Relaxed structures from a DFT study of interstitial H in amorphous Ga-Zn oxide (Ga:Zn = 5:1)

They can include metastable forms and reference structures, such as a clean host or a free molecule. Learned potentials proposed many of the starting structures, and made any amorphous part.

A periodic cell (Ga60HO102Zn12, charge +1), relaxed in r2SCAN:
175
Lattice="12.7669 0 0 0 12.7669 0 0 0 12.7669" pbc="T T T"
O 10.895 3.985 0.113
O 5.429 11.51 0.067
O 0.823 5.181 0.188
Ga 3.75 6.993 0.233
O 7.66 0.437 0.294
O 0.532 2.235 0.415
Ga 5.893 9.782 0.373
Ga 11.859 1.002 0.635
O 12.168 9.293 0.607
Ga 7.121 2.207 0.674
Ga 1.256 8.967 0.682
Ga 1.34 11.777 0.688
O 2.715 0.282 0.84
O 10.566 6.516 0.904
O 4.666 8.529 1.017
O 5.902 4.006 1.052
O 7.573 9.748 1.18
O 2.837 3.099 1.271
O 8.063 6.083 1.33
H 9.937 9.785 1.416
Zn 8.416 11.815 1.43
Zn 4.476 12.569 1.382
Ga 11.577 7.925 1.65
O 3.071 6.011 1.652
Ga 1.745 1.617 1.754
Ga 4.525 3.082 1.92
Ga 11.197 3.628 1.915
O 0.649 7.556 1.896
O 1.778 10.326 1.898
Ga 1.133 5.794 1.978
O 0.528 0.113 2.148
O 5.328 1.44 2.13
O 11.063 1.802 2.175
O 9.99 9.239 2.216
Ga 6.668 5.296 2.267
O 7.954 2.186 2.402
O 12.729 4.307 2.616
Ga 9.611 6.175 2.595
Ga 8.015 8.844 2.748
O 10.018 11.962 2.688
Ga 4.824 8.187 2.836
O 9.824 4.368 2.914
O 5.336 6.426 2.951
O 4.365 11.404 3.049
O 7.183 12.108 3.032
Ga 6.774 1.09 3.304
O 11.172 7.091 3.311
Ga 3.636 5.604 3.445
O 6.242 9.146 3.443
Ga 2.794 10.492 3.39
Ga 10.389 0.769 3.592
O 1.525 2.036 3.65
O 4.286 3.859 3.594
O 8.413 7.221 3.613
O 7.001 4.284 3.785
O 1.738 5.476 3.768
O 3.367 8.761 3.816
Ga 10.233 10.539 3.841
Ga 5.987 10.947 3.752
Ga 0.83 0.294 3.934
Ga 8.623 3.324 3.915
Ga 0.742 3.701 4.247
O 8.633 9.66 4.405
O 1.828 11.638 4.605
O 11.921 0.39 4.651
O 9.168 1.626 4.693
O 11.72 9.762 4.695
Ga 11.787 7.889 4.809
Ga 5.557 3.517 4.911
O 6.25 1.731 4.952
O 11.941 3.098 5.238
O 3.643 6.3 5.226
Ga 8.635 7.963 5.377
O 6.49 11.12 5.518
O 10.007 11.524 5.512
O 9.085 4.149 5.603
Ga 1.795 6.096 5.686
Zn 3.647 8.342 5.744
O 1.56 4.258 5.914
O 0.258 7.114 5.873
O 10.347 7.547 6.003
O 3.711 10.29 6.14
Ga 8.311 11.016 6.068
Ga 12.099 1.401 6.223
O 4.128 2.529 6.245
O 7.403 7.036 6.346
Ga 11.655 10.87 6.341
Ga 10.662 3.773 6.369
O 6.072 4.402 6.42
Ga 2.113 11.142 6.405
Zn 7.861 5.173 6.636
Zn 5.031 5.945 6.618
Zn 8.608 1.39 6.7
Ga 5.555 1.482 6.738
O 1.122 1.6 6.752
O 0.698 10.019 6.826
Ga 5.251 10.943 6.847
Ga 2.439 2.917 6.852
O 8.282 9.33 6.967
O 4.947 7.873 7.114
O 2.382 7.498 7.236
O 12.186 12.473 7.216
O 10.571 2.021 7.308
O 8.153 12.314 7.419
Ga 11.048 6.851 7.548
O 5.085 12.648 7.514
Ga 6.668 8.277 7.62
O 7.007 2.07 7.68
O 11.025 5.029 7.652
O 2.478 12.331 7.733
Ga 0.89 8.443 7.816
O 10.898 10.178 7.915
O 6.04 10.045 8.236
Ga 0.898 0.313 8.302
O 2.493 3.605 8.546
O 4.618 5.694 8.53
Ga 9.339 9.376 8.487
O 8.099 4.872 8.573
O 12.29 7.56 8.617
Zn 6.569 3.686 8.661
Ga 3.656 7.293 8.658
O 9.786 7.582 8.941
Ga 3.95 12.493 9.013
Ga 7.533 11.934 9.11
Ga 10.968 1.52 9.172
O 0.033 1.633 9.28
O 7.106 7.565 9.256
Ga 11.598 11.149 9.36
Zn 10.871 4.478 9.487
O 0.596 11.616 9.55
Ga 3.566 4.662 9.648
O 1.56 8.798 9.605
Zn 1.042 3.224 9.701
Ga 8.441 6.271 9.677
O 8.483 10.413 9.699
O 3.522 10.865 9.788
O 10.539 12.608 9.825
O 3.431 1.174 9.871
O 2.498 6.215 9.871
O 10.008 2.824 10.002
O 4.508 8.285 9.972
Ga 5.199 10.028 9.969
O 5.833 11.874 10.055
O 5.273 3.725 10.214
Ga 1.808 10.47 10.357
O 7.916 0.351 10.496
O 12.527 4.342 10.499
Ga 11.002 7.969 10.525
O 11.35 9.787 10.558
Ga 1.364 7.309 10.756
Ga 5.987 7.399 10.799
O 9.999 5.663 10.892
Ga 4.279 2.284 10.972
O 2.81 3.517 11.198
O 7.468 6.177 11.336
O 12.383 7.059 11.356
O 6.382 9.237 11.414
Ga 9.439 12.746 11.433
Zn 8.447 9.715 11.561
Ga 6.38 -0.001 11.709
O 9.49 8.126 11.699
Ga 9.697 3.006 11.818
Zn 6.306 4.596 11.834
O 4.962 6.238 11.885
Ga 11.95 5.301 11.974
O 5.499 1.609 12.148
O 7.949 3.341 12.229
O 1.667 10.43 12.158
O 10.335 1.318 12.316
O 2.243 7.805 12.33
Zn 11.396 10.651 12.326
Ga 9.035 6.473 12.458
O 9.47 11.195 12.451
Ga 1.681 3.61 12.634
O 12.448 12.232 12.625

A periodic cell (Ga60HO102Zn12, charge +1), relaxed in HSE06:
175
Lattice="12.7669 0 0 0 12.7669 0 0 0 12.7669" pbc="T T T"
O 10.898 3.996 0.107
O 5.443 11.511 0.071
O 0.83 5.16 0.186
Ga 3.749 7.011 0.234
O 7.665 0.438 0.287
O 0.542 2.226 0.411
Ga 5.899 9.783 0.374
Ga 11.864 1.008 0.628
O 12.161 9.283 0.62
Ga 7.132 2.204 0.665
Ga 1.247 8.964 0.688
Ga 1.336 11.772 0.694
O 2.71 0.269 0.852
O 10.545 6.528 0.918
O 5.899 4.009 1.048
O 4.669 8.54 1.023
O 7.573 9.743 1.183
O 2.845 3.081 1.269
O 8.058 6.077 1.335
H 9.936 9.798 1.44
Zn 8.412 11.821 1.438
Zn 4.476 12.56 1.386
O 3.073 6.019 1.643
Ga 11.573 7.916 1.658
Ga 1.745 1.606 1.754
Ga 4.532 3.078 1.912
Ga 11.192 3.633 1.91
O 0.641 7.54 1.886
O 1.777 10.32 1.9
Ga 1.138 5.787 1.968
O 0.528 0.11 2.15
O 5.327 1.439 2.122
O 11.061 1.806 2.163
O 9.987 9.253 2.234
Ga 6.664 5.293 2.263
O 7.942 2.19 2.397
O 12.722 4.303 2.614
Ga 9.607 6.18 2.599
O 10.008 11.965 2.71
Ga 4.833 8.193 2.839
Ga 8.022 8.854 2.757
O 9.824 4.373 2.91
O 5.334 6.43 2.939
O 7.169 12.116 3.032
O 4.365 11.4 3.055
Ga 6.767 1.097 3.296
O 11.167 7.104 3.319
Ga 3.641 5.602 3.429
O 6.248 9.157 3.436
Ga 2.796 10.49 3.388
Ga 10.392 0.778 3.586
O 1.52 2.024 3.643
O 4.303 3.866 3.577
O 8.421 7.231 3.612
O 1.75 5.446 3.742
O 7.006 4.279 3.773
O 3.384 8.77 3.819
Ga 5.987 10.95 3.757
Ga 0.826 0.285 3.932
Ga 8.627 3.328 3.911
Ga 10.23 10.546 3.861
Ga 0.737 3.684 4.236
O 8.637 9.656 4.419
O 11.92 0.407 4.646
O 1.83 11.636 4.601
O 9.168 1.633 4.681
O 11.716 9.769 4.708
Ga 11.799 7.899 4.81
O 6.233 1.731 4.942
Ga 5.566 3.517 4.894
O 11.943 3.102 5.249
O 3.625 6.303 5.209
Ga 8.655 7.961 5.378
O 6.494 11.119 5.519
O 10.003 11.515 5.532
O 9.084 4.142 5.604
Ga 1.791 6.081 5.636
O 0.306 7.139 5.829
Zn 3.644 8.347 5.757
O 1.559 4.252 5.893
O 10.367 7.554 6.008
O 3.714 10.299 6.145
Ga 8.309 11.011 6.085
Ga 12.1 1.405 6.223
O 4.118 2.531 6.243
Ga 10.659 3.773 6.37
O 6.061 4.413 6.391
O 7.446 7.039 6.363
Ga 11.652 10.866 6.357
Ga 2.114 11.139 6.4
Zn 7.85 5.163 6.637
Zn 5.001 5.935 6.613
Zn 8.603 1.389 6.701
Ga 5.539 1.486 6.729
O 1.118 1.602 6.757
Ga 2.431 2.919 6.846
O 0.7 10.025 6.83
Ga 5.256 10.947 6.846
O 8.29 9.333 6.982
O 4.971 7.859 7.097
O 2.404 7.527 7.248
O 12.188 12.475 7.2
O 10.575 2.021 7.31
O 8.139 12.314 7.426
O 5.069 12.651 7.505
O 11.007 5.034 7.648
Ga 11.038 6.854 7.561
Ga 6.678 8.268 7.62
O 6.99 2.076 7.663
O 2.464 12.322 7.736
Ga 0.904 8.449 7.814
O 10.9 10.187 7.933
O 6.033 10.038 8.229
Ga 0.883 0.298 8.295
O 2.483 3.607 8.539
O 4.598 5.689 8.521
Ga 9.345 9.376 8.495
O 8.089 4.878 8.582
O 12.308 7.554 8.587
Zn 6.584 3.669 8.684
Ga 3.662 7.293 8.657
O 9.798 7.588 8.955
Ga 3.936 12.492 9.002
Ga 7.541 11.929 9.119
Ga 10.968 1.513 9.173
O 0.029 1.617 9.276
O 7.113 7.567 9.263
Ga 11.595 11.138 9.386
Zn 10.861 4.48 9.487
Ga 3.551 4.662 9.638
O 1.547 8.808 9.615
O 0.589 11.608 9.552
Zn 1.042 3.202 9.699
Ga 8.437 6.272 9.686
O 8.485 10.41 9.702
O 3.525 10.875 9.801
O 10.543 12.606 9.834
O 3.453 1.175 9.865
O 2.504 6.224 9.882
O 10.015 2.818 10.005
O 4.519 8.29 9.956
Ga 5.202 10.033 9.96
O 5.845 11.867 10.053
O 5.264 3.736 10.217
Ga 1.811 10.474 10.363
O 7.919 0.345 10.501
O 12.522 4.329 10.483
Ga 10.983 7.958 10.557
O 11.336 9.774 10.573
Ga 1.365 7.32 10.753
Ga 5.991 7.412 10.802
O 9.99 5.676 10.884
Ga 4.286 2.288 10.964
O 2.804 3.504 11.192
O 7.464 6.179 11.341
O 12.382 7.041 11.342
O 6.374 9.241 11.416
Ga 9.438 12.748 11.44
Zn 8.451 9.719 11.567
Ga 6.38 0 11.706
O 9.473 8.118 11.708
Ga 9.702 3.005 11.817
Zn 6.297 4.608 11.841
O 4.966 6.267 11.893
Ga 11.976 5.281 11.958
O 5.509 1.613 12.134
O 7.959 3.341 12.231
O 1.652 10.43 12.162
O 10.341 1.321 12.313
O 2.234 7.808 12.335
Zn 11.395 10.647 12.342
Ga 9.027 6.467 12.467
O 9.472 11.2 12.455
Ga 1.698 3.596 12.639
O 12.445 12.229 12.639

A periodic cell (Ga60O102Zn12), relaxed in r2SCAN:
174
Lattice="12.7669 0 0 0 12.7669 0 0 0 12.7669" pbc="T T T"
O 5.437 11.529 0.068
O 10.908 4.02 0.151
O 0.82 5.236 0.226
Ga 3.742 7.021 0.248
O 7.678 0.455 0.291
O 0.54 2.267 0.425
Ga 5.91 9.799 0.371
O 12.185 9.289 0.544
Ga 11.852 1.043 0.623
Ga 7.152 2.224 0.668
Ga 1.243 8.983 0.707
Ga 1.344 11.8 0.701
O 2.726 0.309 0.831
O 10.569 6.577 0.913
O 4.674 8.55 1.011
O 5.911 4.026 1.065
O 7.63 9.743 1.074
O 2.849 3.125 1.28
O 8.082 6.072 1.334
Zn 8.501 11.788 1.409
Zn 4.482 12.584 1.383
O 3.046 6.066 1.677
Ga 11.474 8.072 1.714
Ga 1.757 1.64 1.758
Ga 4.537 3.102 1.934
Ga 11.213 3.634 1.944
O 0.602 7.632 1.949
O 1.786 10.35 1.918
Ga 1.086 5.875 2.02
O 0.566 0.136 2.169
O 5.315 1.452 2.155
O 11.075 1.809 2.184
Ga 6.689 5.316 2.283
O 10.044 9.243 2.317
O 7.953 2.209 2.406
O 12.748 4.317 2.631
Ga 9.649 6.184 2.613
Ga 8.186 8.879 2.668
O 10.05 11.984 2.695
Ga 4.892 8.21 2.827
O 9.83 4.369 2.925
O 5.343 6.437 2.953
O 4.402 11.417 3.049
O 7.218 12.123 3.004
Ga 6.782 1.094 3.294
O 11.235 7 3.34
O 6.341 9.175 3.326
Ga 2.829 10.512 3.392
Ga 3.63 5.639 3.45
Ga 10.406 0.761 3.611
O 4.288 3.892 3.603
O 8.424 7.223 3.6
O 1.551 2.066 3.662
Ga 6.042 10.944 3.724
O 7.009 4.296 3.799
O 1.729 5.521 3.793
O 3.442 8.792 3.819
Ga 10.277 10.482 3.774
Ga 8.632 3.334 3.928
Ga 0.865 0.319 3.951
Ga 0.761 3.727 4.262
O 8.625 9.683 4.451
O 1.867 11.663 4.617
O 11.953 0.428 4.659
O 9.184 1.643 4.702
O 11.752 9.754 4.728
Ga 11.785 7.881 4.814
O 6.258 1.744 4.949
Ga 5.565 3.534 4.913
O 3.648 6.324 5.236
O 11.96 3.133 5.26
Ga 8.627 7.972 5.349
O 6.499 11.121 5.503
O 10.04 11.535 5.483
O 9.092 4.17 5.617
Ga 1.798 6.124 5.706
Zn 3.669 8.362 5.747
O 1.587 4.28 5.928
O 0.257 7.13 5.908
O 10.335 7.554 6.007
Ga 8.345 10.998 6.033
Ga 12.114 1.426 6.231
O 3.719 10.303 6.166
O 4.138 2.544 6.256
O 7.398 7.054 6.335
Ga 11.648 10.885 6.345
Ga 10.671 3.801 6.384
O 6.079 4.415 6.426
Ga 2.126 11.163 6.42
Zn 7.867 5.197 6.647
Zn 5.047 5.964 6.62
Zn 8.62 1.378 6.698
Ga 5.57 1.496 6.736
O 1.137 1.621 6.76
Ga 5.271 10.963 6.84
Ga 2.452 2.937 6.872
O 0.709 10.053 6.851
O 8.287 9.342 6.999
O 4.961 7.888 7.12
O 2.388 7.526 7.245
O 12.196 12.496 7.22
O 10.582 2.045 7.308
O 8.159 12.304 7.403
O 5.094 12.666 7.512
Ga 11.042 6.885 7.557
Ga 6.685 8.298 7.625
O 7.022 2.083 7.68
O 11.04 5.058 7.668
O 2.49 12.358 7.746
Ga 0.893 8.473 7.823
O 10.895 10.212 7.939
O 6.041 10.065 8.243
Ga 0.903 0.331 8.309
O 4.609 5.705 8.527
Ga 9.336 9.402 8.518
O 2.495 3.62 8.568
O 8.089 4.901 8.585
O 12.283 7.608 8.622
Zn 6.583 3.692 8.675
Ga 3.659 7.308 8.657
O 9.791 7.593 8.962
Ga 3.967 12.511 9.024
Ga 7.54 11.938 9.106
Ga 10.98 1.56 9.168
O 0.045 1.663 9.283
O 7.101 7.571 9.259
Ga 11.595 11.186 9.388
Zn 10.922 4.52 9.506
O 1.552 8.827 9.622
O 0.599 11.649 9.566
Zn 1.056 3.241 9.746
Ga 3.569 4.685 9.664
Ga 8.444 6.29 9.706
O 8.476 10.43 9.736
O 3.521 10.884 9.794
O 10.534 12.656 9.813
O 3.448 1.196 9.88
O 2.492 6.236 9.875
O 10.024 2.87 9.988
O 4.498 8.3 9.968
Ga 5.197 10.045 9.974
O 5.832 11.896 10.055
O 5.274 3.747 10.226
Ga 1.807 10.499 10.379
O 7.901 0.399 10.469
Ga 11.022 8.041 10.533
O 12.545 4.361 10.556
O 11.343 9.847 10.599
Ga 1.364 7.334 10.766
Ga 5.98 7.421 10.804
O 9.959 5.598 10.939
Ga 4.28 2.308 10.993
O 2.805 3.541 11.22
O 12.372 7.069 11.328
Ga 9.428 0.059 11.413
O 7.453 6.209 11.356
O 6.358 9.255 11.401
Zn 8.463 9.739 11.647
Ga 6.389 0.02 11.712
O 9.477 8.121 11.652
Ga 9.713 3.097 11.804
Zn 6.305 4.626 11.854
O 4.94 6.256 11.887
Ga 11.945 5.348 12.022
O 5.506 1.629 12.162
O 7.953 3.37 12.22
O 1.703 10.462 12.179
O 10.344 1.39 12.294
O 2.228 7.822 12.347
Zn 11.319 10.682 12.44
O 9.464 11.283 12.412
Ga 9.043 6.493 12.477
Ga 1.679 3.664 12.668
O 12.441 12.256 12.653

A periodic cell (Ga60HO102Zn12, charge -1), relaxed in r2SCAN:
175
Lattice="12.7669 0 0 0 12.7669 0 0 0 12.7669" pbc="T T T"
Ga 3.692 7.065 0.143
O 12.092 9.137 0.149
O 12.23 12.117 0.083
O 10.893 3.92 0.203
O 0.742 5.206 0.217
O 7.471 0.517 0.382
O 0.492 2.2 0.392
Ga 5.808 9.941 0.405
Ga 1.236 8.984 0.522
Ga 11.775 1.04 0.636
Ga 7.126 2.311 0.68
Ga 1.273 11.794 0.682
O 2.663 0.295 0.768
Zn 10.973 10.782 0.754
O 10.62 6.528 0.923
O 5.883 3.945 1.046
O 4.603 8.603 0.968
O 2.781 3.13 1.252
H 7.969 8.018 1.301
Zn 4.433 12.577 1.323
O 8.225 5.669 1.367
Zn 8.283 11.931 1.521
O 3.023 6.092 1.574
Ga 1.725 1.624 1.736
Ga 11.541 8.008 1.71
O 7.098 10.283 1.686
O 0.617 7.668 1.815
O 1.675 10.308 1.849
Ga 4.468 3.067 1.912
Ga 11.22 3.598 1.993
Ga 1.103 5.884 1.96
O 10.467 9.466 2.137
O 0.58 0.127 2.189
O 5.159 1.406 2.237
O 11.068 1.778 2.225
Ga 6.703 5.226 2.28
O 7.876 2.275 2.433
O 12.764 4.32 2.632
O 10.043 11.985 2.623
Ga 9.688 6.104 2.666
Ga 7.883 8.621 2.728
O 5.341 6.405 2.756
Ga 4.815 8.187 2.771
O 4.471 11.245 2.875
O 9.935 4.319 3.095
Ga 6.671 1.177 3.33
Ga 3.665 5.639 3.344
O 11.26 7.031 3.34
Ga 2.828 10.47 3.28
O 7.292 12.282 3.276
Ga 6.197 10.829 3.533
Ga 10.385 0.717 3.64
O 4.286 3.895 3.572
O 1.55 2.072 3.651
O 1.785 5.552 3.714
O 8.468 7.017 3.721
O 3.329 8.73 3.745
O 6.208 8.93 3.652
Ga 10.252 10.451 3.736
O 6.99 4.311 3.853
Ga 0.888 0.322 3.959
Ga 8.61 3.325 3.972
Ga 0.77 3.736 4.247
O 8.696 9.506 4.257
O 1.941 11.667 4.535
O 11.965 0.393 4.662
O 9.203 1.639 4.715
O 11.75 9.781 4.71
Ga 11.851 7.914 4.81
O 6.261 1.837 4.997
Ga 5.527 3.598 4.952
O 3.784 6.324 5.142
O 11.978 3.13 5.268
Ga 8.744 7.918 5.388
O 6.591 10.984 5.436
O 9.993 11.516 5.399
Ga 1.937 6.168 5.603
O 9.037 4.059 5.712
O 0.558 7.375 5.69
Zn 3.784 8.38 5.671
O 1.61 4.338 5.868
O 10.467 7.474 6.01
O 3.774 10.304 6.085
Ga 8.362 11.008 6.102
Ga 12.127 1.426 6.223
O 4.131 2.606 6.255
Ga 11.675 10.916 6.275
Ga 2.184 11.15 6.341
Ga 10.669 3.762 6.394
O 7.494 7.05 6.413
O 6.099 4.445 6.472
Zn 5.2 6.089 6.579
Zn 8.578 1.442 6.688
Ga 5.55 1.527 6.74
O 1.16 1.639 6.733
Zn 7.921 5.199 6.73
Ga 5.34 10.941 6.742
Ga 2.436 2.984 6.844
O 0.752 10.087 6.773
O 8.448 9.343 7.016
O 5.089 7.98 7.097
O 2.551 7.554 7.175
O 12.216 12.511 7.193
O 10.594 2.011 7.309
O 8.164 12.364 7.397
O 5.07 12.652 7.385
Ga 0.944 8.415 7.574
O 6.976 2.089 7.733
O 11.004 4.99 7.692
Ga 11.025 6.836 7.661
Ga 6.829 8.378 7.651
O 2.486 12.324 7.699
O 10.966 10.247 7.844
O 6.095 10.134 8.222
Ga 0.925 0.319 8.28
O 12.555 7.329 8.399
O 2.452 3.704 8.518
O 4.68 5.76 8.481
Zn 6.497 3.76 8.623
Ga 3.765 7.381 8.619
O 8.062 4.891 8.669
Ga 9.57 9.337 8.678
O 9.732 7.465 8.852
Ga 3.993 12.515 8.938
Ga 7.539 11.949 9.081
Ga 10.996 1.53 9.157
O 0.065 1.645 9.262
O 7.121 7.628 9.315
Ga 11.631 11.147 9.363
Zn 10.888 4.49 9.527
O 1.501 8.86 9.5
Ga 3.576 4.742 9.565
O 0.6 11.652 9.582
O 3.432 1.247 9.699
Zn 1.057 3.239 9.733
Ga 8.465 6.321 9.722
O 8.417 10.406 9.65
O 2.559 6.292 9.813
O 3.543 10.907 9.757
O 10.572 12.617 9.816
O 10.029 2.813 9.994
O 4.55 8.371 9.983
Ga 5.239 10.111 9.954
O 5.807 11.987 9.967
O 5.186 3.784 10.196
O 10.918 9.727 10.265
Ga 1.843 10.475 10.303
O 7.93 0.308 10.541
Ga 1.259 7.315 10.534
O 12.512 4.303 10.582
Ga 6.017 7.477 10.846
Ga 4.182 2.317 10.918
O 9.932 5.457 11.086
O 2.69 3.504 11.17
O 12.331 6.995 11.217
O 7.458 6.227 11.386
Ga 11.189 8.405 11.441
Ga 9.5 12.698 11.403
O 6.411 9.314 11.497
Zn 8.453 9.752 11.486
Ga 6.335 0.093 11.678
Ga 9.679 3.086 11.795
Zn 6.276 4.627 11.793
O 4.954 6.29 11.866
O 9.409 8.117 11.852
Ga 11.845 5.311 12.016
O 5.389 1.666 12.099
O 7.9 3.347 12.142
O 1.658 10.496 12.112
O 2.178 7.815 12.172
O 10.265 1.336 12.319
O 9.312 11.224 12.507
Ga 1.586 3.638 12.626
Ga 9.002 6.406 12.556
O 5.258 11.59 12.64

A periodic cell (Ga60HO102Zn12, charge -1), relaxed in HSE06:
175
Lattice="12.7669 0 0 0 12.7669 0 0 0 12.7669" pbc="T T T"
O 12.094 9.121 0.141
O 12.238 12.128 0.092
O 10.906 3.923 0.198
O 0.749 5.185 0.216
Ga 3.706 7.075 0.158
O 7.478 0.519 0.37
O 0.5 2.194 0.394
Ga 5.807 9.946 0.403
Ga 1.229 8.984 0.526
Ga 11.777 1.049 0.629
Ga 7.134 2.308 0.675
Zn 10.986 10.78 0.74
Ga 1.273 11.792 0.687
O 2.659 0.287 0.78
O 10.601 6.543 0.947
O 5.883 3.945 1.044
O 4.613 8.606 0.98
O 2.787 3.114 1.255
H 8.095 8.077 1.318
Zn 4.43 12.573 1.328
O 8.199 5.707 1.363
Zn 8.275 11.931 1.526
O 3.027 6.092 1.572
Ga 1.723 1.614 1.74
Ga 11.542 8.01 1.72
O 7.083 10.285 1.686
O 0.613 7.656 1.808
O 1.68 10.304 1.848
Ga 4.473 3.067 1.908
Ga 11.216 3.608 1.988
Ga 1.106 5.879 1.95
O 0.584 0.12 2.195
O 5.163 1.41 2.225
O 11.068 1.786 2.215
O 10.542 9.503 2.159
Ga 6.695 5.227 2.278
O 7.868 2.276 2.428
O 12.756 4.321 2.636
O 10.024 11.996 2.647
Ga 9.677 6.12 2.663
O 5.335 6.408 2.759
Ga 4.82 8.191 2.78
Ga 7.891 8.621 2.753
O 4.464 11.244 2.883
O 9.918 4.329 3.069
Ga 6.666 1.183 3.323
Ga 3.662 5.638 3.339
Ga 2.824 10.469 3.283
O 7.268 12.287 3.269
O 11.249 7.049 3.352
Ga 6.191 10.83 3.528
Ga 10.384 0.734 3.632
O 1.542 2.062 3.649
O 4.295 3.901 3.562
O 6.216 8.934 3.648
O 1.786 5.537 3.696
O 8.461 7.011 3.734
O 3.341 8.739 3.749
O 6.989 4.302 3.84
Ga 10.264 10.464 3.751
Ga 0.88 0.314 3.961
Ga 8.612 3.333 3.965
Ga 0.759 3.721 4.24
O 8.718 9.495 4.259
O 1.933 11.662 4.538
O 11.959 0.414 4.654
O 9.198 1.648 4.706
O 11.751 9.785 4.737
Ga 11.855 7.921 4.819
Ga 5.528 3.592 4.94
O 6.237 1.831 4.986
O 3.758 6.327 5.135
O 11.976 3.133 5.277
Ga 8.753 7.913 5.391
O 6.597 10.98 5.433
O 9.99 11.505 5.419
Ga 1.918 6.156 5.571
O 9.045 4.068 5.7
O 0.568 7.373 5.679
Zn 3.765 8.386 5.687
O 1.607 4.331 5.849
O 10.471 7.48 6.015
O 3.774 10.314 6.088
Ga 8.36 11.003 6.114
Ga 12.126 1.428 6.222
O 4.121 2.608 6.253
Ga 11.667 10.907 6.297
Ga 2.181 11.145 6.343
Ga 10.665 3.761 6.396
O 6.087 4.453 6.447
O 7.512 7.055 6.421
Zn 5.17 6.084 6.568
Zn 8.572 1.435 6.688
Ga 5.532 1.526 6.73
O 1.153 1.638 6.736
Zn 7.906 5.194 6.716
Ga 5.344 10.947 6.734
Ga 2.426 2.983 6.837
O 0.757 10.083 6.788
O 8.445 9.345 7.024
O 5.094 7.973 7.088
O 2.555 7.575 7.192
O 12.218 12.509 7.175
O 10.595 2.01 7.311
O 8.148 12.359 7.403
O 5.056 12.652 7.378
Ga 0.952 8.419 7.595
Ga 6.826 8.374 7.645
O 6.959 2.095 7.709
O 10.994 4.992 7.687
Ga 11.019 6.834 7.659
O 2.474 12.318 7.703
O 10.957 10.259 7.867
O 6.085 10.131 8.212
Ga 0.909 0.3 8.274
O 12.542 7.342 8.384
O 2.446 3.7 8.511
O 4.662 5.755 8.463
Zn 6.498 3.754 8.623
Ga 3.773 7.38 8.618
O 8.053 4.894 8.662
Ga 9.566 9.331 8.679
O 9.726 7.461 8.851
Ga 3.986 12.51 8.933
Ga 7.539 11.935 9.087
Ga 10.995 1.523 9.16
O 0.061 1.625 9.257
O 7.112 7.63 9.311
Ga 11.618 11.139 9.393
Zn 10.884 4.486 9.521
Ga 3.567 4.739 9.545
O 1.491 8.857 9.524
O 0.589 11.639 9.581
O 3.458 1.246 9.694
Zn 1.066 3.208 9.738
Ga 8.449 6.326 9.706
O 8.416 10.397 9.651
O 2.574 6.293 9.828
O 3.54 10.911 9.765
O 10.571 12.618 9.831
Ga 5.236 10.111 9.943
O 10.034 2.807 9.995
O 4.558 8.372 9.975
O 5.809 11.976 9.964
O 5.175 3.797 10.193
O 10.914 9.71 10.274
Ga 1.839 10.477 10.31
O 7.925 0.296 10.541
O 12.514 4.287 10.563
Ga 1.286 7.317 10.561
Ga 4.189 2.322 10.909
Ga 6.025 7.492 10.851
O 9.949 5.45 11.095
O 2.683 3.481 11.17
O 12.351 6.983 11.219
O 7.47 6.229 11.371
Ga 11.196 8.383 11.439
Ga 9.489 12.709 11.414
O 6.408 9.317 11.5
Zn 8.469 9.748 11.488
Ga 6.332 0.094 11.675
Ga 9.687 3.096 11.793
Zn 6.281 4.638 11.798
O 9.417 8.106 11.848
O 4.975 6.316 11.885
Ga 11.865 5.289 11.99
O 5.402 1.674 12.08
O 1.648 10.497 12.116
O 7.913 3.354 12.153
O 2.191 7.82 12.191
O 10.269 1.344 12.314
O 9.319 11.229 12.506
Ga 1.601 3.624 12.634
Ga 9.012 6.4 12.55
O 5.264 11.595 12.641
